Relaxed crystal structures

AlAsO4 (P-1), relaxed in r2SCAN:
{"group": "P-1", "cell": {"a": 6.339, "b": 7.713, "c": 8.899, "alpha": 97.39, "beta": 105.19, "gamma": 101.45}, "sites": [["Al", "2i", 0.0233, 0.1967, 0.4839], ["Al", "2i", 0.2435, 0.8049, 0.0824], ["Al", "2i", 0.4637, 0.3872, 0.7094], ["As", "2i", 0.0082, 0.5063, 0.7628], ["As", "2i", 0.1937, 0.0923, 0.8442], ["As", "2i", 0.4777, 0.199, 0.3668], ["O", "2i", 0.058, 0.2056, 0.941], ["O", "2i", 0.0495, 0.0289, 0.6445], ["O", "2i", 0.0622, 0.3468, 0.3473], ["O", "2i", 0.1445, 0.3734, 0.6705], ["O", "2i", 0.1837, 0.5883, 0.9409], ["O", "2i", 0.2385, 0.6346, 0.2367], ["O", "2i", 0.265, 0.8048, 0.5324], ["O", "2i", 0.2676, 0.9195, 0.916], ["O", "2i", 0.3544, 0.2282, 0.5188], ["O", "2i", 0.3316, 0.0136, 0.2384], ["O", "2i", 0.4456, 0.2349, 0.8506], ["O", "2i", 0.4771, 0.3785, 0.2792]]}

CrPO4 (Cmcm), relaxed in r2SCAN:
{"group": "Cmcm", "cell": {"a": 5.185, "b": 7.793, "c": 6.111}, "sites": [["Cr", "4a", 0, 0, 0], ["P", "4c", 0, 0.3493, 0.25], ["O", "8f", 0, 0.2455, 0.0422], ["O", "8g", 0.2452, 0.4696, 0.25]]}

CoPO4 (Cmcm), relaxed in r2SCAN:
{"group": "Cmcm", "cell": {"a": 5.248, "b": 7.697, "c": 6.31}, "sites": [["Co", "4a", 0, 0, 0], ["P", "4c", 0, 0.3499, 0.25], ["O", "8f", 0, 0.2374, 0.0501], ["O", "8g", 0.2431, 0.4638, 0.25]]}

CoPO4 (Cmcm), no spin, relaxed in r2SCAN:
{"group": "Cmcm", "cell": {"a": 5.077, "b": 7.61, "c": 5.836}, "sites": [["Co", "4a", 0, 0, 0], ["P", "4c", 0, 0.3479, 0.25], ["O", "8f", 0, 0.245, 0.0307], ["O", "8g", 0.25, 0.4749, 0.25]]}

CrPO4 (C2/m), relaxed in r2SCAN:
{"group": "C2/m", "cell": {"a": 9.312, "b": 8.622, "c": 6.395, "beta": 102.53}, "sites": [["Cr", "4g", 0.5, 0.1895, 0], ["Cr", "4i", 0.7888, 0.5, 0.6248], ["P", "4h", 0.5, 0.2618, 0.5], ["P", "4i", 0.7193, 0.5, 0.0977], ["O", "8j", 0.5443, 0.1581, 0.3202], ["O", "4i", 0.8527, 0.5, 0.9669], ["O", "8j", 0.6406, 0.3504, 1.0299], ["O", "4i", 0.2909, 0, 0.3324], ["O", "8j", 0.6357, 0.349, 0.607]]}

HfGeO4 (I41/a), relaxed in SCAN:
{"group": "I4_1/a", "origin": 2, "cell": {"a": 4.846, "c": 10.481}, "sites": [["Hf", "4b", 0, 0.25, 0.625], ["Ge", "4a", 0, 0.25, 0.125], ["O", "16f", 0.1733, 0.981, 0.2071]]}

MoPO4 (Cmcm), relaxed in r2SCAN:
{"group": "Cmcm", "cell": {"a": 5.411, "b": 8.196, "c": 6.262}, "sites": [["Mo", "4a", 0, 0, 0], ["P", "4c", 0, 0.3491, 0.25], ["O", "8f", 0, 0.2505, 0.0466], ["O", "8g", 0.2334, 0.4641, 0.25]]}

CrPO4 (Imma), relaxed in r2SCAN:
{"group": "Imma", "cell": {"a": 10.448, "b": 12.91, "c": 6.308}, "sites": [["Cr", "4a", 0, 0, 0], ["Cr", "8g", 0.25, 0.1346, 0.25], ["P", "4e", 0, 0.25, 0.0816], ["P", "8g", 0.25, 0.5731, 0.25], ["O", "8h", 0, 0.1505, 0.9553], ["O", "8i", 0.1222, 0.25, 0.2268], ["O", "16j", 0.1388, 0.0099, 0.2149], ["O", "16j", 0.2239, 0.1362, 0.5555]]}

CrPO4 (Pnma), relaxed in r2SCAN:
{"group": "Pnma", "cell": {"a": 8.621, "b": 6.257, "c": 4.674}, "sites": [["Cr", "4a", 0, 0, 0], ["P", "4c", 0.1766, 0.25, 0.4775], ["O", "4c", 0.1181, 0.25, 0.7961], ["O", "4c", 0.3586, 0.25, 0.4414], ["O", "8d", 0.1226, 0.0463, 0.336]]}
